Relaxed structures from a DFT study of Rh on Al's site at the 1/2⟨110⟩ edge dislocation in Al (Fm-3m)

They can include metastable forms and reference structures, such as a clean host or a free molecule. Learned potentials proposed many of the starting structures, and made any amorphous part.

The defect in the dipole's cell (Al743Rh), relaxed in PBEsol with the first 506 atoms held:
744
Lattice="44.2214 0 0 0.0733 27.8419 2.4589 0 0 9.8355" pbc="T T T"
Al 5.705 1.381 0.748
Al 17.616 1.38 0.744
Al 8.663 1.494 0.717
Al 11.652 1.538 0.703
Al 14.649 1.497 0.713
Al 29.39 0.795 0.841
Al 26.454 0.918 0.82
Al 23.516 1.069 0.798
Al 44.054 1.094 0.795
Al 2.763 1.239 0.775
Al 20.571 1.227 0.774
Al 29.549 7.71 0.784
Al 32.38 7.662 0.786
Al 35.214 7.672 0.785
Al 38.047 7.735 0.78
Al 26.724 7.805 0.781
Al 40.875 7.838 0.775
Al 23.913 7.932 0.781
Al 43.688 7.966 0.775
Al 2.254 8.104 0.787
Al 21.132 8.079 0.795
Al 18.395 8.247 0.841
Al 4.997 8.258 0.827
Al 7.69 8.405 0.917
Al 15.707 8.394 0.939
Al 10.361 8.413 1.019
Al 13.035 8.398 1.031
Al 7.086 3.719 1.524
Al 16.238 3.718 1.517
Al 10.112 3.793 1.476
Al 13.195 3.79 1.47
Al 33.798 3.027 1.644
Al 27.994 3.139 1.628
Al 30.898 3.052 1.641
Al 36.697 3.073 1.636
Al 39.597 3.172 1.621
Al 25.085 3.265 1.61
Al 42.499 3.298 1.605
Al 1.188 3.435 1.587
Al 22.164 3.411 1.589
Al 4.118 3.578 1.564
Al 19.221 3.568 1.561
Al 30.992 10.008 1.591
Al 28.193 10.083 1.593
Al 25.406 10.202 1.598
Al 0.751 10.38 1.605
Al 22.637 10.352 1.61
Al 3.505 10.539 1.625
Al 19.889 10.521 1.634
Al 25.61 17.272 1.602
Al 22.864 17.443 1.628
Al 20.097 17.596 1.641
Al 6.101 17.719 1.649
Al 17.312 17.719 1.646
Al 8.904 17.8 1.65
Al 11.71 17.828 1.65
Al 14.514 17.8 1.649
Al 6.241 10.697 1.658
Al 17.155 10.689 1.668
Al 8.977 10.79 1.696
Al 11.7 10.8 1.716
Al 14.421 10.78 1.704
Al 11.655 6.036 2.095
Al 8.524 6.027 2.199
Al 14.783 6.018 2.173
Al 5.454 5.922 2.335
Al 17.883 5.912 2.322
Al 32.364 5.342 2.441
Al 29.497 5.393 2.436
Al 35.23 5.352 2.439
Al 38.097 5.42 2.431
Al 26.625 5.492 2.425
Al 40.967 5.527 2.42
Al 23.745 5.62 2.411
Al 43.842 5.652 2.407
Al 2.512 5.784 2.388
Al 20.845 5.761 2.386
Al 26.855 12.482 2.41
Al 24.095 12.63 2.425
Al 21.346 12.799 2.448
Al 24.37 19.717 2.442
Al 22.008 26.727 2.445
Al 4.394 26.88 2.424
Al 19.069 26.879 2.423
Al 7.321 27.003 2.404
Al 16.133 27.007 2.401
Al 4.802 12.976 2.467
Al 18.598 12.964 2.473
Al 7.563 13.094 2.491
Al 10.326 13.146 2.512
Al 13.083 13.143 2.515
Al 15.841 13.085 2.497
Al 21.592 19.866 2.459
Al 18.784 19.995 2.46
Al 7.463 20.091 2.46
Al 10.297 20.148 2.455
Al 13.13 20.15 2.454
Al 15.961 20.096 2.456
Al 27.911 26.417 2.5
Al 24.955 26.569 2.469
Al 22.045 1.147 3.245
Al 1.297 1.166 3.244
Al 4.233 1.311 3.221
Al 19.095 1.305 3.219
Al 7.181 1.444 3.191
Al 16.135 1.446 3.186
Al 10.153 1.526 3.166
Al 13.155 1.528 3.164
Al 30.964 7.679 3.245
Al 33.797 7.66 3.245
Al 36.631 7.697 3.241
Al 28.135 7.753 3.241
Al 39.463 7.782 3.236
Al 25.316 7.866 3.239
Al 42.284 7.9 3.233
Al 0.865 8.034 3.237
Al 22.517 8.003 3.244
Al 25.527 14.91 3.235
Al 30.859 0.752 3.307
Al 27.922 0.852 3.29
Al 24.986 0.992 3.268
Al 3.632 8.179 3.261
Al 19.757 8.16 3.271
Al 6.349 8.34 3.325
Al 17.047 8.333 3.343
Al 22.78 15.08 3.26
Al 20.027 15.244 3.281
Al 6.145 15.385 3.292
Al 17.263 15.379 3.293
Al 8.927 15.467 3.3
Al 11.709 15.494 3.305
Al 14.488 15.464 3.302
Al 26.151 21.96 3.344
Al 23.22 22.108 3.301
Al 20.329 22.245 3.282
Al 5.983 22.359 3.272
Al 8.851 22.444 3.263
Al 14.583 22.448 3.261
Al 17.453 22.364 3.269
Al 11.717 22.477 3.258
Al 9.027 8.428 3.433
Al 11.697 8.394 3.499
Al 14.37 8.41 3.452
Al 11.652 3.796 3.923
Al 2.65 3.506 4.036
Al 20.697 3.488 4.035
Al 17.735 3.647 4
Al 5.596 3.651 4.005
Al 8.59 3.769 3.958
Al 14.726 3.768 3.95
Al 32.348 3.03 4.102
Al 35.247 3.042 4.1
Al 29.447 3.089 4.094
Al 38.147 3.118 4.088
Al 26.541 3.199 4.078
Al 41.047 3.233 4.072
Al 23.627 3.337 4.059
Al 43.952 3.366 4.055
Al 29.592 10.04 4.051
Al 26.798 10.138 4.054
Al 24.019 10.274 4.062
Al 21.261 10.434 4.079
Al 2.13 10.458 4.072
Al 4.874 10.62 4.099
Al 18.521 10.609 4.109
Al 15.787 10.747 4.146
Al 7.609 10.757 4.136
Al 24.239 17.359 4.075
Al 21.483 17.522 4.095
Al 18.706 17.662 4.103
Al 7.502 17.765 4.108
Al 10.307 17.821 4.109
Al 13.113 17.821 4.108
Al 15.914 17.766 4.107
Al 24.828 24.307 4.126
Al 21.895 24.46 4.102
Al 4.472 24.598 4.084
Al 18.979 24.6 4.082
Al 7.372 24.71 4.068
Al 16.072 24.715 4.065
Al 10.271 24.779 4.057
Al 13.17 24.782 4.056
Al 10.341 10.801 4.169
Al 13.059 10.794 4.173
Al 10.096 6.039 4.586
Al 13.213 6.032 4.57
Al 6.968 5.985 4.738
Al 16.353 5.978 4.715
Al 19.376 5.836 4.822
Al 3.973 5.853 4.828
Al 11.724 27.094 4.846
Al 33.797 5.339 4.899
Al 28.062 5.438 4.89
Al 30.931 5.361 4.898
Al 36.663 5.38 4.894
Al 39.532 5.47 4.885
Al 25.187 5.554 4.878
Al 42.403 5.588 4.873
Al 1.063 5.718 4.858
Al 22.299 5.689 4.859
Al 28.239 12.423 4.863
Al 25.473 12.552 4.875
Al 22.72 12.714 4.894
Al 3.424 12.899 4.914
Al 19.973 12.884 4.919
Al 6.181 13.042 4.938
Al 17.221 13.032 4.944
Al 25.742 19.634 4.881
Al 22.986 19.793 4.912
Al 20.191 19.933 4.919
Al 6.047 20.046 4.921
Al 17.374 20.05 4.917
Al 8.88 20.126 4.916
Al 14.546 20.129 4.914
Al 11.713 20.156 4.913
Al 26.432 26.49 4.943
Al 23.481 26.648 4.915
Al 2.931 26.811 4.892
Al 20.538 26.804 4.893
Al 5.857 26.946 4.872
Al 17.601 26.947 4.871
Al 8.787 27.05 4.854
Al 14.664 27.054 4.852
Al 8.945 13.128 4.961
Al 14.462 13.121 4.967
Al 11.705 13.151 4.976
Al 8.663 1.494 5.635
Al 11.652 1.538 5.621
Al 14.649 1.497 5.631
Al 26.454 0.919 5.738
Al 23.516 1.069 5.716
Al 44.054 1.094 5.713
Al 2.763 1.239 5.692
Al 20.571 1.227 5.692
Al 5.705 1.381 5.666
Al 17.616 1.38 5.662
Al 29.549 7.71 5.702
Al 32.38 7.662 5.704
Al 35.214 7.672 5.702
Al 38.047 7.735 5.698
Al 26.724 7.805 5.698
Al 40.875 7.838 5.693
Al 23.913 7.932 5.698
Al 43.688 7.966 5.693
Al 2.254 8.104 5.704
Al 21.132 8.079 5.712
Al 4.997 8.258 5.745
Al 26.903 14.833 5.681
Al 24.154 14.994 5.707
Al 21.405 15.164 5.73
Al 4.758 15.325 5.746
Al 18.647 15.317 5.747
Al 21.772 22.178 5.749
Al 4.548 22.304 5.736
Al 18.89 22.308 5.734
Al 7.418 22.407 5.726
Al 16.018 22.412 5.723
Al 10.284 22.468 5.719
Al 13.15 22.47 5.718
Al 29.39 0.795 5.759
Al 18.395 8.247 5.759
Al 7.69 8.405 5.835
Al 7.536 15.433 5.756
Al 15.876 15.428 5.757
Al 10.318 15.488 5.762
Al 13.099 15.486 5.763
Al 24.678 22.036 5.776
Al 10.361 8.413 5.937
Al 13.035 8.397 5.948
Al 15.707 8.394 5.856
Al 7.086 3.719 6.442
Al 16.238 3.718 6.435
Al 10.112 3.792 6.393
Al 13.195 3.789 6.388
Al 27.994 3.139 6.546
Al 39.597 3.172 6.539
Al 25.085 3.265 6.528
Al 42.499 3.298 6.522
Al 1.188 3.435 6.505
Al 22.164 3.411 6.507
Al 4.118 3.578 6.481
Al 19.221 3.568 6.479
Al 30.992 10.008 6.509
Al 28.193 10.083 6.511
Al 25.406 10.202 6.516
Al 0.751 10.38 6.522
Al 22.637 10.352 6.528
Al 3.505 10.539 6.543
Al 25.61 17.272 6.52
Al 22.864 17.443 6.545
Al 20.435 24.532 6.55
Al 5.922 24.658 6.534
Al 17.525 24.662 6.532
Al 8.822 24.752 6.52
Al 11.72 24.79 6.514
Al 14.621 24.756 6.518
Al 33.798 3.027 6.561
Al 30.898 3.052 6.558
Al 36.697 3.073 6.554
Al 19.889 10.521 6.552
Al 6.241 10.697 6.576
Al 17.155 10.689 6.586
Al 8.977 10.79 6.614
Al 11.7 10.8 6.634
Al 14.421 10.78 6.622
Al 20.097 17.596 6.559
Al 6.101 17.719 6.567
Al 17.312 17.719 6.564
Al 8.904 17.8 6.567
Al 11.71 17.828 6.567
Al 14.514 17.8 6.566
Al 26.307 24.227 6.601
Al 23.359 24.385 6.572
Al 11.655 6.036 7.013
Al 8.525 6.027 7.116
Al 14.782 6.018 7.09
Al 17.883 5.912 7.24
Al 38.097 5.42 7.349
Al 26.625 5.492 7.343
Al 40.967 5.527 7.338
Al 23.745 5.62 7.328
Al 43.842 5.652 7.325
Al 2.512 5.784 7.306
Al 20.845 5.761 7.304
Al 5.454 5.922 7.253
Al 26.855 12.481 7.327
Al 24.095 12.63 7.343
Al 4.394 26.88 7.342
Al 19.069 26.879 7.341
Al 7.321 27.003 7.321
Al 16.133 27.007 7.319
Al 10.255 27.081 7.307
Al 13.195 27.084 7.307
Al 32.364 5.342 7.358
Al 29.497 5.393 7.354
Al 35.23 5.352 7.356
Al 21.346 12.799 7.365
Al 4.802 12.976 7.385
Al 18.598 12.964 7.391
Al 7.563 13.094 7.408
Al 10.326 13.146 7.43
Al 13.083 13.143 7.433
Al 15.841 13.085 7.415
Al 24.37 19.717 7.36
Al 21.592 19.866 7.376
Al 18.784 19.995 7.377
Al 7.463 20.091 7.377
Al 10.297 20.148 7.373
Al 13.13 20.15 7.372
Al 15.961 20.096 7.374
Al 27.911 26.417 7.418
Al 24.955 26.569 7.387
Al 22.008 26.727 7.363
Al 4.233 1.311 8.139
Al 19.095 1.305 8.136
Al 7.181 1.444 8.108
Al 16.135 1.446 8.104
Al 10.153 1.526 8.083
Al 13.154 1.528 8.081
Al 30.859 0.752 8.224
Al 27.922 0.852 8.207
Al 24.986 0.992 8.185
Al 22.045 1.147 8.163
Al 1.297 1.166 8.161
Al 30.964 7.68 8.162
Al 33.797 7.66 8.162
Al 36.631 7.697 8.159
Al 28.135 7.753 8.158
Al 39.463 7.782 8.153
Al 25.316 7.866 8.156
Al 42.284 7.9 8.15
Al 0.865 8.034 8.155
Al 22.518 8.003 8.161
Al 3.632 8.179 8.178
Al 19.757 8.159 8.188
Al 6.349 8.34 8.242
Al 25.527 14.91 8.153
Al 22.78 15.08 8.178
Al 20.027 15.244 8.198
Al 6.145 15.385 8.21
Al 17.263 15.379 8.211
Al 8.927 15.467 8.218
Al 11.709 15.494 8.223
Al 14.488 15.464 8.22
Al 23.22 22.108 8.219
Al 20.329 22.245 8.2
Al 5.983 22.359 8.19
Al 8.851 22.444 8.18
Al 14.583 22.448 8.178
Al 17.453 22.364 8.187
Al 11.717 22.477 8.176
Al 17.047 8.334 8.26
Al 26.151 21.96 8.262
Al 9.026 8.428 8.35
Al 11.697 8.394 8.416
Al 14.37 8.41 8.369
Al 11.652 3.796 8.841
Al 17.735 3.647 8.917
Al 5.597 3.651 8.922
Al 8.59 3.769 8.875
Al 14.726 3.768 8.867
Al 32.348 3.03 9.02
Al 35.247 3.042 9.017
Al 29.447 3.089 9.011
Al 38.147 3.118 9.005
Al 26.541 3.199 8.996
Al 41.047 3.233 8.989
Al 23.627 3.337 8.976
Al 43.952 3.366 8.972
Al 2.649 3.506 8.953
Al 20.697 3.488 8.953
Al 29.592 10.04 8.968
Al 26.798 10.138 8.971
Al 24.019 10.274 8.979
Al 21.261 10.434 8.996
Al 2.13 10.458 8.99
Al 4.874 10.62 9.017
Al 18.522 10.609 9.026
Al 24.239 17.359 8.993
Al 21.483 17.522 9.012
Al 18.706 17.662 9.021
Al 7.502 17.765 9.025
Al 10.307 17.821 9.026
Al 13.113 17.821 9.025
Al 15.914 17.766 9.024
Al 24.828 24.307 9.044
Al 21.895 24.46 9.019
Al 4.472 24.598 9.001
Al 18.979 24.6 8.999
Al 7.372 24.71 8.985
Al 16.072 24.715 8.983
Al 10.271 24.779 8.975
Al 13.17 24.782 8.974
Al 15.787 10.747 9.063
Al 7.609 10.757 9.053
Al 10.341 10.801 9.086
Al 13.059 10.794 9.09
Al 10.095 6.039 9.503
Al 13.213 6.032 9.488
Al 16.352 5.978 9.631
Al 19.376 5.836 9.739
Al 3.973 5.853 9.745
Al 6.968 5.985 9.654
Al 33.797 5.339 9.816
Al 28.062 5.438 9.807
Al 30.931 5.361 9.815
Al 36.663 5.38 9.811
Al 39.532 5.47 9.802
Al 25.187 5.554 9.795
Al 42.403 5.588 9.79
Al 1.063 5.718 9.775
Al 22.299 5.689 9.777
Al 28.239 12.423 9.78
Al 25.473 12.552 9.792
Al 22.72 12.714 9.812
Al 3.424 12.899 9.832
Al 19.973 12.884 9.837
Al 25.742 19.634 9.798
Al 22.986 19.793 9.829
Al 20.191 19.933 9.836
Al 6.047 20.046 9.838
Al 17.374 20.05 9.834
Al 8.88 20.126 9.833
Al 14.546 20.129 9.831
Al 11.713 20.156 9.83
Al 23.481 26.648 9.833
Al 2.931 26.811 9.81
Al 20.538 26.804 9.81
Al 5.857 26.946 9.79
Al 17.601 26.948 9.788
Al 8.787 27.05 9.771
Al 11.724 27.094 9.764
Al 14.664 27.054 9.77
Al 6.181 13.042 9.855
Al 17.221 13.032 9.861
Al 8.945 13.128 9.878
Al 14.462 13.122 9.884
Al 11.705 13.151 9.893
Al 26.432 26.49 9.86
Al 26.903 14.833 10.599
Al 24.154 14.994 10.624
Al 21.405 15.164 10.648
Al 7.418 22.407 10.643
Al 16.018 22.412 10.64
Al 10.284 22.468 10.636
Al 13.15 22.47 10.635
Al 4.758 15.325 10.664
Al 18.647 15.317 10.664
Al 7.536 15.433 10.673
Al 15.876 15.428 10.674
Al 10.318 15.488 10.68
Al 13.099 15.486 10.681
Al 24.677 22.036 10.693
Al 21.772 22.178 10.667
Al 4.548 22.304 10.654
Al 18.89 22.308 10.651
Al 17.525 24.662 11.449
Al 8.822 24.751 11.437
Al 11.72 24.79 11.431
Al 14.621 24.756 11.435
Al 26.307 24.227 11.519
Al 23.359 24.385 11.489
Al 20.435 24.532 11.468
Al 5.922 24.658 11.452
Al 10.255 27.081 12.225
Al 13.195 27.084 12.224
Al 35.273 0.733 0.848
Al 38.196 0.821 0.832
Al 41.12 0.943 0.812
Al 32.333 0.725 0.852
Al 31.093 17.035 1.535
Al 33.829 17.039 1.539
Al 33.797 9.991 1.589
Al 36.604 10.024 1.59
Al 39.403 10.11 1.592
Al 42.195 10.237 1.594
Al 28.35 17.113 1.569
Al 36.537 17.073 1.565
Al 39.245 17.182 1.59
Al 41.974 17.315 1.628
Al 0.523 17.46 1.636
Al 3.303 17.6 1.646
Al 32.497 19.42 2.208
Al 35.225 19.454 2.234
Rh 37.822 19.286 2.324
Al 29.807 19.411 2.297
Al 32.406 12.329 2.393
Al 35.19 12.335 2.398
Al 29.628 12.378 2.399
Al 37.968 12.418 2.404
Al 40.74 12.513 2.414
Al 43.51 12.657 2.425
Al 2.046 12.82 2.444
Al 27.11 19.547 2.393
Al 40.418 19.596 2.423
Al 1.466 26.739 2.443
Al 43.225 19.737 2.455
Al 1.807 19.869 2.465
Al 4.631 19.992 2.463
Al 30.88 26.31 2.526
Al 33.885 26.266 2.533
Al 36.867 26.302 2.519
Al 39.799 26.427 2.483
Al 42.756 26.594 2.463
Al 31.042 14.691 3.19
Al 33.797 14.668 3.183
Al 36.56 14.728 3.2
Al 28.282 14.771 3.21
Al 39.318 14.825 3.223
Al 42.082 14.93 3.245
Al 33.805 0.717 3.312
Al 36.736 0.769 3.302
Al 39.66 0.879 3.279
Al 42.586 1.018 3.261
Al 0.611 15.101 3.265
Al 3.372 15.256 3.281
Al 41.525 21.969 3.31
Al 0.228 22.115 3.295
Al 3.11 22.243 3.282
Al 38.514 21.692 3.373
Al 29.182 21.824 3.459
Al 32.3 21.782 3.592
Al 35.319 21.82 3.63
Al 32.394 9.992 4.049
Al 35.198 9.999 4.048
Al 38.004 10.06 4.047
Al 32.443 17.021 3.99
Al 35.145 17.013 4.005
Al 29.717 17.062 4.01
Al 37.887 17.12 3.995
Al 26.98 17.188 4.045
Al 40.804 10.168 4.051
Al 43.587 10.306 4.057
Al 40.652 17.188 4.072
Al 43.375 17.38 4.092
Al 1.914 17.534 4.101
Al 4.7 17.664 4.107
Al 39.902 24.143 4.128
Al 42.865 24.319 4.117
Al 1.566 24.466 4.098
Al 30.803 24.043 4.212
Al 33.839 24.045 4.248
Al 36.954 24.01 4.182
Al 27.791 24.151 4.164
Al 33.835 19.428 4.649
Al 36.51 19.45 4.63
Al 31.144 19.404 4.704
Al 39.147 19.436 4.82
Al 28.457 19.464 4.809
Al 31.016 12.346 4.855
Al 33.797 12.326 4.853
Al 36.579 12.357 4.856
Al 39.357 12.446 4.863
Al 42.129 12.581 4.879
Al 0.668 12.739 4.894
Al 41.843 19.646 4.893
Al 0.408 19.805 4.922
Al 3.218 19.933 4.923
Al 41.274 26.504 4.922
Al 44.219 26.664 4.909
Al 32.363 26.294 5.002
Al 35.384 26.279 4.99
Al 29.388 26.358 4.975
Al 38.336 26.37 4.96
Al 32.418 14.67 5.643
Al 41.124 0.948 5.729
Al 29.66 14.721 5.658
Al 35.178 14.674 5.651
Al 37.94 14.733 5.669
Al 40.702 14.854 5.699
Al 43.456 15.018 5.717
Al 1.991 15.18 5.733
Al 1.673 22.181 5.746
Al 32.332 0.724 5.77
Al 35.272 0.734 5.768
Al 38.197 0.816 5.751
Al 27.646 21.884 5.847
Al 40.034 21.873 5.782
Al 42.99 22.036 5.75
Al 30.756 21.791 6.001
Al 37.004 21.775 5.965
Al 33.834 21.776 6.101
Al 36.527 17.054 6.429
Al 33.797 9.989 6.507
Al 36.603 10.025 6.506
Al 39.405 10.111 6.508
Al 42.198 10.233 6.512
Al 31.083 17.032 6.457
Al 33.799 17.014 6.45
Al 28.346 17.111 6.486
Al 39.259 17.136 6.483
Al 41.998 17.3 6.545
Al 3.02 24.534 6.55
Al 0.529 17.458 6.557
Al 3.308 17.6 6.562
Al 29.293 24.083 6.644
Al 38.437 24.092 6.623
Al 41.393 24.242 6.572
Al 0.111 24.395 6.564
Al 32.333 24.026 6.708
Al 35.417 24.002 6.671
Al 32.471 19.414 7.131
Al 35.149 19.402 7.111
Al 29.794 19.411 7.217
Al 32.406 12.329 7.313
Al 35.188 12.33 7.315
Al 29.628 12.379 7.318
Al 37.969 12.396 7.321
Al 40.745 12.504 7.333
Al 43.508 12.662 7.344
Al 37.81 19.411 7.255
Al 27.105 19.546 7.311
Al 2.045 12.821 7.363
Al 40.494 19.579 7.36
Al 43.243 19.732 7.376
Al 1.817 19.868 7.382
Al 4.631 19.992 7.382
Al 36.861 26.312 7.441
Al 39.811 26.442 7.4
Al 42.751 26.591 7.371
Al 1.465 26.739 7.358
Al 30.876 26.31 7.453
Al 33.883 26.268 7.459
Al 31.039 14.692 8.108
Al 33.796 14.663 8.098
Al 36.558 14.69 8.116
Al 28.28 14.771 8.128
Al 39.326 14.78 8.145
Al 33.799 0.719 8.229
Al 36.735 0.771 8.221
Al 39.661 0.88 8.199
Al 42.589 1.021 8.18
Al 42.076 14.947 8.167
Al 0.609 15.106 8.185
Al 3.372 15.256 8.198
Al 41.563 21.986 8.214
Al 0.235 22.117 8.208
Al 3.113 22.244 8.201
Al 38.575 21.822 8.338
Al 29.178 21.827 8.372
Al 35.485 21.725 8.519
Al 32.33 21.77 8.538
Al 32.458 17.024 8.913
Al 35.173 17 8.918
Al 37.898 17.045 8.903
Al 29.719 17.061 8.929
Al 32.394 9.992 8.967
Al 35.2 10.003 8.967
Al 38.005 10.062 8.966
Al 40.802 10.171 8.969
Al 43.587 10.307 8.975
Al 26.98 17.186 8.964
Al 40.605 17.234 8.996
Al 43.354 17.391 9.017
Al 1.912 17.532 9.019
Al 4.7 17.664 9.025
Al 42.876 24.333 9.026
Al 1.569 24.469 9.017
Al 30.804 24.035 9.133
Al 36.941 24.025 9.117
Al 27.791 24.152 9.08
Al 39.93 24.178 9.054
Al 33.908 23.992 9.157
Al 31.145 19.402 9.624
Al 33.835 19.418 9.58
Al 36.492 19.307 9.67
Al 28.457 19.464 9.726
Al 31.018 12.349 9.774
Al 33.798 12.328 9.773
Al 36.581 12.362 9.778
Al 39.353 12.45 9.789
Al 42.126 12.586 9.797
Al 0.667 12.742 9.812
Al 39.102 19.524 9.838
Al 41.833 19.676 9.834
Al 0.405 19.802 9.838
Al 3.218 19.932 9.842
Al 41.285 26.517 9.849
Al 44.223 26.668 9.825
Al 32.381 26.273 9.911
Al 35.378 26.281 9.913
Al 29.39 26.356 9.894
Al 38.337 26.364 9.886
Al 29.661 14.723 10.576
Al 32.423 14.679 10.561
Al 35.176 14.671 10.568
Al 37.939 14.771 10.599
Al 40.7 14.861 10.614
Al 43.451 15.027 10.633
Al 1.991 15.181 10.651
Al 40.137 21.931 10.697
Al 43.02 22.057 10.673
Al 1.675 22.179 10.664
Al 27.646 21.885 10.764
Al 37.061 21.646 10.903
Al 30.743 21.79 10.914
Al 33.89 21.764 10.996
Al 38.425 24.025 11.54
Al 41.411 24.26 11.509
Al 0.111 24.399 11.483
Al 3.02 24.534 11.469
Al 32.339 24.016 11.603
Al 35.447 23.984 11.596
Al 29.288 24.085 11.565
